Relaxed surfaces of Cu2GeZnS2Te2 (C2)

Miller indices refer to the conventional cell with roughly a = 8.0 Å, b = 11.2 Å, c = 5.7 Å, beta = 135.0°. A slab's termination, or an adsorbate's site, needn't be the most stable one. Unless it was free, the lattice is the bulk crystal's, which may come from another functional.

A (100) slab (8 Cu, 4 Ge, 8 S, 8 Te and 4 Zn atoms), relaxed in r2SCAN+rVV10:
32
Lattice="5.6482 0 0 0 11.19 0 0 0 25.5457" pbc="T T F"
Te 4.879 1.996 6.891
S 0.963 3.729 7.386
Ge 5.033 5.393 8.193
Zn 2.989 2.874 8.564
Cu 5.072 0.447 8.818
Cu 2.935 8.507 9.375
Te 1.348 6.726 9.649
Te 1.489 1.299 9.964
S 4.233 4.154 10.044
S 4.334 9.946 10.086
Cu 0.046 2.958 11.304
Cu 2.714 5.287 11.316
Zn 0.231 8.467 11.254
Ge 2.906 11.072 11.561
Te 4.158 7 12.61
S 1.4 4.095 12.763
S 1.567 9.69 12.782
Te 4.458 1.405 12.935
Ge 0.062 5.477 13.985
Cu 2.921 8.553 14.242
Cu 0.253 10.882 14.23
Zn 2.737 2.872 14.292
S 4.281 4.351 15.459
S 4.383 9.749 15.502
Te 1.478 6.894 15.581
Te 1.62 1.131 15.897
Cu 0.032 2.912 16.171
Cu 3.544 6.042 16.728
Zn 5.627 8.469 16.982
Ge 3.582 10.988 17.353
S 2.004 9.324 18.16
Te 3.737 7.591 18.654

A (130) slab (8 Cu, 4 Ge, 8 S, 8 Te and 4 Zn atoms), relaxed in r2SCAN+rVV10 with the first 12 atoms held:
32
Lattice="5.6482 0 0 -2.6808 10.1616 0 0 0 26.2629" pbc="T T F"
Te -1.348 5.931 11.335
Cu 2.967 3.841 11.959
S 4.416 2.013 12.101
Zn 2.92 0.198 12.347
Te 1.73 8.312 12.906
Ge 0.191 6.306 13.357
S 1.519 4.43 13.696
Cu 0.143 2.612 13.823
Te 1.428 0.491 14.449
Cu 3.063 8.562 15.073
S -1.137 6.733 15.215
Zn 3.015 4.919 15.461
S -1.39 5.517 7.598
Te 4.439 1.112 7.973
Cu 3.614 3.489 8.142
Ge 3.589 7.681 8.057
S 1.461 7.58 9.029
Cu 0.31 9.517 9.138
Zn 0.23 5.601 9.234
Te 1.676 3.546 9.768
Ge 0.029 1.598 10.161
S -1.313 9.922 10.624
Cu 2.999 8.033 10.657
Te 4.59 2.911 16.117
Ge 3.066 0.791 16.441
S 1.482 8.973 16.735
Cu -0.06 7.269 17.153
Cu 0.94 2.949 17.683
Te 1.686 5.415 17.685
Zn -2.155 9.149 17.897
S 1.741 0.928 18.272
Te 3.836 6.854 19.01

A (20-1) slab (6 Cu, 3 Ge, 6 S, 6 Te and 3 Zn atoms), relaxed in r2SCAN+rVV10 with the first 8 atoms held:
24
Lattice="6.8954 0 0 -2.1842 6.5403 0 0 0 24.2971" pbc="T T F"
Te 2.466 5.788 11.093
Te 0.014 2.385 11.22
Ge 2.443 3.221 11.156
Cu -1.943 6.38 11.156
Zn 3.311 0.115 13.138
S 3.522 2.469 13.071
Cu 5.588 3.442 13.138
S -1.039 5.709 13.204
Te -0.018 2.416 6.863
Te 2.239 5.705 7.065
Ge 4.784 6.298 7.155
Cu 2.089 3.318 7.878
Zn 5.769 3.342 9.035
Cu 3.194 0.074 9.134
S -1.083 5.712 9.182
S 3.515 2.382 9.316
Te 0.173 2.556 15.085
Ge -2.136 6.534 15.064
Cu 2.74 3.048 15.158
Te 2.352 5.634 15.231
Cu 2.978 0.483 16.654
Zn 5.28 3.525 16.654
S -1.076 5.787 16.882
S 3.414 2.531 17.238

A (120) slab (12 Cu, 6 Ge, 12 S, 12 Te and 6 Zn atoms), relaxed in r2SCAN+rVV10 with the first 16 atoms held:
48
Lattice="5.6482 0 0 0.1912 15.9102 0 0 0 24.6047" pbc="T T F"
Cu 2.92 2.246 11.107
Zn 3.015 10.133 11.176
Te 4.205 0.043 11.306
S 4.295 4.054 11.339
Te 4.507 8.016 11.323
S 4.511 11.961 11.29
Ge 2.967 5.96 11.374
Cu 3.063 13.782 11.509
Cu 0.239 12.211 13.096
Zn 0.143 4.188 13.165
Te 1.635 2.071 13.312
S 1.639 6.016 13.279
Te 1.524 10.009 13.295
S 1.615 14.02 13.327
Ge 0.096 0.015 13.362
Cu 0.191 7.837 13.497
Te 4.52 3.853 7.114
Te 4.458 11.85 7.141
Ge 2.587 1.958 7.212
S 4.418 8.136 7.273
S 4.196 0.239 7.444
Zn 3.563 6.135 7.704
Cu 3.608 14.126 7.722
Cu 3.179 9.796 8.008
Cu 0.118 8.196 9.049
Zn 0.057 0.347 9.156
Te 1.451 5.986 9.27
Ge 5.784 11.927 9.323
S 1.503 2.132 9.394
Cu 5.633 3.833 9.432
S 1.472 10.023 9.394
Te 1.691 14.017 9.351
S 4.369 0.015 15.231
Cu 2.879 6.148 15.21
Te 4.388 4.089 15.334
S 4.35 7.962 15.252
Ge 3.166 9.954 15.297
Te 4.594 12.111 15.333
Cu 3.089 1.913 15.417
Zn 2.854 14.141 15.365
Zn 0.591 7.986 16.562
Cu 0.392 0.31 16.657
Cu 0.939 11.914 16.866
S 1.618 2.07 17.131
S 1.828 9.873 17.1
Te 1.813 5.978 17.539
Ge 0.227 3.811 17.555
Te 1.67 14.148 17.631

A (130) slab (16 Cu, 8 Ge, 16 S, 16 Te and 8 Zn atoms), relaxed in r2SCAN+rVV10 with the first 22 atoms held:
64
Lattice="10.5092 0 0 2.8816 10.9228 0 0 0 26.7147" pbc="T T F"
Cu 3.929 4.657 11.161
Cu 5.37 10.118 11.161
Te 1.551 3.955 11.787
Te 2.991 9.417 11.787
Cu 8.938 0.316 12.411
Cu 10.379 5.777 12.411
S 8.241 4.843 12.553
S 9.682 10.304 12.553
Zn 5.427 1.291 12.799
Zn 6.868 6.753 12.799
Te 3.067 0.372 13.357
Te 4.508 5.833 13.357
Ge 1.52 2.371 13.809
Ge 2.961 7.833 13.809
S 9.877 1.566 14.148
S 11.318 7.027 14.148
Cu 8.47 3.36 14.275
Cu 9.91 8.821 14.275
Te 6.091 2.659 14.901
Te 7.532 8.12 14.901
Cu 4.41 4.48 15.524
Cu 5.85 9.942 15.524
Te 5.216 3.524 7.341
Ge 3.073 5.382 7.393
S 1.138 4.032 7.887
S 2.628 9.545 8.086
Te 8.865 10.513 8.442
Te 7.236 5.231 8.526
Cu 9.856 5.19 8.462
Ge 4.882 9.608 8.573
Cu 11.366 10.714 8.66
Cu 4.723 1.753 9.183
S 2.565 0.782 9.46
S 3.771 6.208 9.543
Cu 5.749 7.269 9.487
Zn 1.029 2.541 9.619
Zn 2.256 7.943 9.713
Te 9.086 1.694 10.202
Te 10.357 7.011 10.162
Ge 8.967 9.19 10.605
Ge 7.491 3.677 10.7
S 5.38 2.884 11.078
S 6.861 8.365 11.112
S 3.662 9.13 15.615
S 2.245 3.602 15.667
Zn 11.504 5.61 16.013
Zn 10.062 0.276 16.134
Te 10.524 10.007 16.502
Te 9.181 4.408 16.573
Ge 7.49 6.31 16.781
Ge 5.922 1.036 16.9
Cu 3.872 7.42 16.967
S 5.305 5.776 17.197
S 3.723 0.426 17.267
Cu 1.72 2.751 17.659
Zn 7.157 9.284 17.724
Cu 10.06 8.063 18.023
Cu 8.581 2.487 18.168
Te 1.807 6.835 18.24
Te 10.613 1.027 18.487
Zn 4.814 3.91 18.487
S 6.407 2.262 18.729
S 7.992 7.498 18.687
Te 2.48 4.312 19.495

A (120) slab (24 Cu, 12 Ge, 24 S, 24 Te and 12 Zn atoms), relaxed in r2SCAN+rVV10 with the first 36 atoms held:
96
Lattice="5.6482 0 0 0.3823 31.8203 0 0 0 26.1919" pbc="T T F"
Ge 0.191 11.905 10.972
Ge 0.382 27.815 10.972
Cu 0.096 3.817 11.107
Cu 0.287 19.727 11.107
Cu 2.92 2.246 12.695
Cu 3.111 18.156 12.695
Zn 3.015 10.133 12.764
Zn 3.206 26.043 12.764
Te 4.205 0.043 12.893
S 4.295 4.054 12.926
Te 4.507 8.016 12.911
S 4.511 11.961 12.877
Te 4.396 15.954 12.893
S 4.487 19.965 12.926
Te 4.698 23.926 12.911
S 4.703 27.871 12.877
Ge 2.967 5.96 12.961
Ge 3.159 21.87 12.961
Cu 3.063 13.782 13.096
Cu 3.254 29.692 13.096
Cu 0.239 12.211 14.683
Cu 0.43 28.121 14.683
Zn 0.143 4.188 14.752
Zn 0.335 20.098 14.752
Ge 0.096 0.015 14.95
Te 1.635 2.071 14.899
S 1.639 6.016 14.866
Te 1.524 10.009 14.882
S 1.615 14.02 14.914
Ge 0.287 15.925 14.95
Te 1.826 17.981 14.899
S 1.831 21.926 14.866
Te 1.715 25.919 14.882
S 1.806 29.93 14.914
Cu 0.191 7.837 15.085
Cu 0.382 23.747 15.085
Cu 0.19 1.587 8.322
Te 4.787 27.715 8.736
Te 4.382 3.754 8.754
S 4.473 8.126 8.802
Te 4.515 11.833 8.779
Ge 2.838 17.879 8.788
Te 4.789 19.756 8.77
S 4.638 24.047 8.842
Ge 2.436 1.921 8.879
S 4.147 0.248 8.951
S 4.419 16.134 9.012
Cu 3.869 29.972 9.25
Zn 3.584 6.183 9.306
Cu 3.654 14.111 9.315
Zn 3.812 22.044 9.305
Cu 3.222 9.767 9.599
Cu 3.41 25.711 9.595
Cu 0.112 8.181 10.637
Cu 0.319 24.099 10.634
Zn 0.047 0.23 10.778
Te 1.475 5.975 10.832
Zn 0.253 16.228 10.751
Te 1.723 14.005 10.93
Te 1.672 21.902 10.851
Te 1.94 29.903 10.889
S 1.502 2.048 11.043
S 1.498 9.991 10.981
S 1.737 17.993 10.956
S 1.699 25.911 10.985
S 4.291 0.062 16.787
Cu 2.875 6.148 16.798
S 4.359 7.944 16.843
S 4.569 15.9 16.828
Cu 3.034 22.117 16.832
S 4.526 23.874 16.805
Te 4.369 4.074 16.921
Ge 3.176 9.936 16.882
Te 4.602 12.092 16.928
Te 4.544 19.977 16.934
Zn 3.086 29.991 16.926
Cu 3.028 1.945 17.02
Zn 2.855 14.119 16.965
Cu 3.22 17.754 17.048
Ge 3.335 25.912 16.977
Te 4.936 28.08 17.03
Zn 0.775 23.969 18.023
Zn 0.615 7.931 18.142
Cu 0.388 0.082 18.241
Cu 0.615 16.122 18.255
Ge 0.98 19.794 18.377
Cu 0.948 11.869 18.459
S 1.531 1.916 18.696
S 1.839 9.825 18.684
S 2.038 25.682 18.734
Te 1.35 29.604 18.844
S 1.824 17.862 18.903
Ge 0.202 3.724 19.13
Te 1.802 5.89 19.117
Te 1.953 21.973 19.22
Te 1.715 14.097 19.257

A (010) slab (12 Cu, 6 Ge, 12 S, 12 Te and 6 Zn atoms), relaxed in r2SCAN+rVV10 with the first 24 atoms held:
48
Lattice="5.6558 0 0 -0.1909 11.2949 0 0 0 31.0449" pbc="T T F"
Ge 2.78 2.824 12.725
Ge 2.685 8.471 12.725
Cu 0 0 12.915
Cu -0.095 5.647 12.915
S 1.424 1.473 14.04
S 4.137 4.175 14.04
S 1.328 7.12 14.04
S 4.041 9.822 14.04
Cu -0.048 2.824 15.148
Cu -0.143 8.471 15.148
Zn 2.828 0 15.245
Zn 2.732 5.647 15.245
Te 4.204 1.515 16.838
Te 1.356 4.133 16.838
Te 4.109 7.162 16.838
Te 1.261 9.78 16.838
Ge 0 0 18.32
Ge -0.095 5.647 18.32
Cu 2.78 2.824 18.51
Cu 2.685 8.471 18.51
S 1.357 1.351 19.635
S 4.204 4.296 19.635
S 1.261 6.999 19.635
S 4.108 9.944 19.635
Ge 4.709 0.651 7.411
Cu 2.924 2.354 8.159
S 4.127 4.157 8.248
S 1.206 6.884 8.217
Cu 2.622 8.471 8.243
S 1.087 1.217 8.549
S 4.192 9.904 8.473
Cu 2.749 5.626 9.343
Zn 0.066 8.307 9.529
Cu 2.66 11.291 9.544
Zn 5.541 3.018 9.577
Te 1.371 4.409 11.23
Te 4.136 6.927 11.206
Te 4.274 1.347 11.276
Te 1.209 9.979 11.253
Cu 2.943 0.106 20.784
Zn -0.044 2.828 20.893
Cu 2.75 5.686 20.893
Zn 5.447 8.535 20.928
Te 1.466 9.866 22.432
Te 3.781 1.812 22.493
Te 1.817 3.804 22.493
Te 4.523 6.686 22.637
Ge 1.929 7.322 22.75

A (010) slab (12 Cu, 6 Ge, 12 S, 12 Te and 6 Zn atoms), relaxed in r2SCAN+rVV10 with the first 24 atoms held:
48
Lattice="5.6558 0 0 -0.1909 11.2949 0 0 0 31.0449" pbc="T T F"
Ge 2.78 2.824 12.725
Ge 2.685 8.471 12.725
Cu 0 0 12.915
Cu -0.095 5.647 12.915
S 1.424 1.473 14.04
S 4.137 4.175 14.04
S 1.328 7.12 14.04
S 4.041 9.822 14.04
Cu -0.048 2.824 15.148
Cu -0.143 8.471 15.148
Zn 2.828 0 15.245
Zn 2.732 5.647 15.245
Te 4.204 1.515 16.838
Te 1.356 4.133 16.838
Te 4.109 7.162 16.838
Te 1.261 9.78 16.838
Ge 0 0 18.32
Ge -0.095 5.647 18.32
Cu 2.78 2.824 18.51
Cu 2.685 8.471 18.51
S 1.357 1.351 19.635
S 4.204 4.296 19.635
S 1.261 6.999 19.635
S 4.108 9.944 19.635
Ge 4.701 0.643 7.421
Cu 2.917 2.342 8.167
S 1.191 6.884 8.244
S 4.13 4.138 8.272
Cu 2.615 8.461 8.251
S 4.19 9.889 8.471
S 1.078 1.211 8.558
Cu 2.744 5.613 9.312
Cu 2.668 11.287 9.538
Zn 5.546 3.006 9.611
Zn 0.056 8.316 9.561
Te 1.378 4.412 11.232
Te 4.13 6.928 11.207
Te 4.267 1.341 11.28
Te 1.219 9.986 11.255
Cu 2.946 0.1 20.791
Zn 5.593 2.815 20.887
Cu 2.721 5.691 20.902
Zn -0.131 8.579 20.914
Te 3.74 1.817 22.503
Te 1.779 3.819 22.501
Te 4.514 6.734 22.491
Te 1.533 9.834 22.471
Ge 2.025 7.273 22.963

A (130) slab (12 Cu, 6 Ge, 12 S, 12 Te and 6 Zn atoms), relaxed in r2SCAN+rVV10 with the first 16 atoms held:
48
Lattice="5.6482 0 0 -2.6808 10.1616 0 0 0 32.4902" pbc="T T F"
Ge 0.191 6.306 13.357
S 1.519 4.43 13.696
Cu 0.143 2.612 13.823
Te 1.428 0.491 14.449
Cu 3.063 8.562 15.073
S -1.137 6.733 15.215
Zn 3.015 4.919 15.461
Te 4.507 2.871 16.019
Ge 2.967 0.865 16.471
S 1.615 9.151 16.809
Cu 0.239 7.332 16.937
Te 1.524 5.211 17.563
Cu 0.191 3.121 18.186
S 1.639 1.292 18.328
Zn -2.537 9.639 18.574
Te -1.046 7.592 19.133
S -1.371 5.498 7.597
Te 4.437 1.066 7.982
Cu 3.652 3.461 8.131
Ge -2.018 7.666 8.086
S 1.492 7.571 9.036
Cu 0.281 9.476 9.143
Zn 0.283 5.582 9.196
Te 1.692 3.507 9.74
Ge 0.025 1.577 10.165
Cu 3.049 7.974 10.671
S -1.309 9.911 10.661
Te -1.291 5.868 11.319
Cu 2.925 3.831 11.947
S 4.405 2.032 12.096
Zn 2.955 0.215 12.359
Te 1.756 8.297 12.894
Ge 3.069 5.566 19.574
S 4.384 3.682 19.919
Cu 2.939 1.906 20.11
Te 1.634 9.971 20.683
Cu 0.31 7.85 21.304
S 1.692 5.956 21.391
Zn 0.091 4.25 21.738
Te 1.755 2.247 22.377
Ge 0.292 0.092 22.677
S -1.315 8.262 22.943
Cu 2.742 6.584 23.329
Cu 3.781 2.244 23.9
Te -1.166 4.733 23.967
Zn 0.704 8.446 24.089
S 4.593 0.225 24.49
Te 1.031 6.158 25.225

A (130) slab (24 Cu, 12 Ge, 24 S, 24 Te and 12 Zn atoms), relaxed in r2SCAN+rVV10 with the first 30 atoms held:
96
Lattice="10.5092 0 0 2.8816 10.9228 0 0 0 32.942" pbc="T T F"
Ge 1.52 2.371 13.809
Ge 2.961 7.833 13.809
S 9.877 1.566 14.148
S 11.318 7.027 14.148
Cu 8.47 3.36 14.275
Cu 9.91 8.821 14.275
Te 6.091 2.659 14.901
Te 7.532 8.12 14.901
Cu 4.41 4.48 15.524
Cu 5.85 9.942 15.524
S 2.272 3.547 15.667
S 3.713 9.008 15.667
Zn 11.408 5.456 15.913
Zn 12.849 10.917 15.913
Te 9.048 4.536 16.471
Te 10.489 9.998 16.471
Ge 6.06 1.075 16.923
Ge 7.501 6.536 16.923
S 3.908 0.269 17.261
S 5.349 5.731 17.261
Cu 2.5 2.063 17.388
Cu 3.941 7.525 17.388
Te 10.631 1.362 18.014
Te 12.072 6.823 18.014
Cu 8.95 3.184 18.638
Cu 10.39 8.645 18.638
S 6.812 2.25 18.78
S 8.253 7.711 18.78
Zn 5.439 4.159 19.026
Zn 6.88 9.621 19.026
Te 5.206 3.517 7.372
Ge 3.079 5.388 7.427
S 1.13 4.041 7.879
S 2.589 9.502 8.082
Cu 9.817 5.158 8.44
Te 8.824 10.494 8.442
Te 7.206 5.239 8.543
Ge 4.843 9.566 8.588
Cu 11.322 10.661 8.647
Cu 4.718 1.746 9.21
S 2.544 0.771 9.412
Cu 5.708 7.274 9.53
Zn 1.008 2.517 9.578
S 3.754 6.16 9.601
Zn 2.208 7.877 9.684
Te 9.056 1.706 10.122
Te 10.302 6.983 10.139
Ge 8.916 9.164 10.601
Ge 7.502 3.698 10.729
S 5.408 2.844 11.116
Cu 5.245 10.154 11.109
Cu 3.924 4.555 11.211
S 6.81 8.377 11.16
Te 1.524 3.911 11.769
Te 2.879 9.379 11.761
Cu 8.949 0.411 12.338
Cu 10.412 5.795 12.403
S 9.73 10.272 12.51
S 8.27 4.867 12.584
Zn 5.456 1.212 12.817
Zn 6.854 6.718 12.837
Te 3.041 0.346 13.339
Te 4.489 5.822 13.377
Te 3.077 3.24 19.573
Te 4.521 8.717 19.591
Ge 1.521 5.254 20.024
Ge 2.941 10.723 20.06
S 9.875 4.461 20.375
S 11.326 9.877 20.402
Cu 8.53 6.309 20.549
Cu 7.126 0.833 20.571
Te 4.72 0.048 21.112
Te 6.142 5.492 21.138
Cu 2.95 1.811 21.7
S 2.245 6.536 21.823
Cu 4.446 7.334 21.759
S 0.786 1.04 21.9
Zn 10.073 3.075 22.251
Zn 11.536 8.59 22.385
Te 9.106 7.419 22.789
Te 7.784 1.821 22.866
Ge 6.05 3.691 23.016
Ge 7.373 9.368 23.123
Cu 2.438 4.818 23.171
S 3.856 3.152 23.367
S 5.181 8.743 23.497
Cu 0.265 0.184 23.889
Zn 5.742 6.678 23.944
Cu 8.615 5.446 24.27
Cu 10.037 10.797 24.422
Te 10.901 4.273 24.493
Zn 3.38 1.322 24.709
Te 12.083 9.354 24.734
S 6.54 4.885 24.923
S 7.853 10.594 24.952
Te 1.049 1.736 25.723

A (100) slab (12 Cu, 6 Ge, 12 S, 12 Te and 6 Zn atoms), relaxed in r2SCAN+rVV10 with the first 20 atoms held:
48
Lattice="5.6482 0 0 0 11.19 0 0 0 31.2007" pbc="T T F"
S 1.544 9.775 12.738
Te 4.411 1.382 12.785
S 1.424 4.18 12.807
Te 4.205 6.977 12.761
Zn 2.92 2.976 14.187
Ge 0.096 5.495 14.187
Cu 2.92 8.668 14.187
Cu 0.096 10.901 14.187
Te 1.428 1.382 15.588
S 4.416 4.18 15.566
Te 1.635 6.977 15.613
S 4.295 9.775 15.635
Cu 0.143 3.073 17.014
Cu 2.967 5.306 17.014
Zn 0.143 8.571 17.014
Ge 2.967 11.09 17.014
Te 4.507 1.382 18.44
Te 4.3 6.977 18.416
S 1.639 9.775 18.393
S 1.519 4.18 18.462
Te 4.853 2.08 6.867
S 0.945 3.803 7.385
Ge 5.035 5.467 8.227
Zn 2.997 2.948 8.558
Cu 5.056 0.472 8.76
Cu 2.976 8.476 9.329
Te 1.35 6.756 9.696
Te 1.452 1.376 9.9
S 4.335 9.948 10.031
S 4.239 4.207 10.065
Cu 0.097 3.049 11.327
Zn 0.191 8.452 11.308
Cu 2.753 5.353 11.366
Ge 2.854 11.09 11.428
Ge 0.21 5.495 19.773
Cu 0.31 10.948 19.834
Zn 2.872 2.857 19.893
Cu 2.966 8.644 19.874
S 4.473 9.802 21.135
S 4.376 4.353 21.17
Te 1.611 6.971 21.301
Te 1.713 1.161 21.505
Cu 0.087 2.881 21.872
Cu 3.655 6.067 22.44
Zn 0.066 8.543 22.642
Ge 3.676 11.062 22.973
S 2.118 9.398 23.816
Te 3.858 7.675 24.334
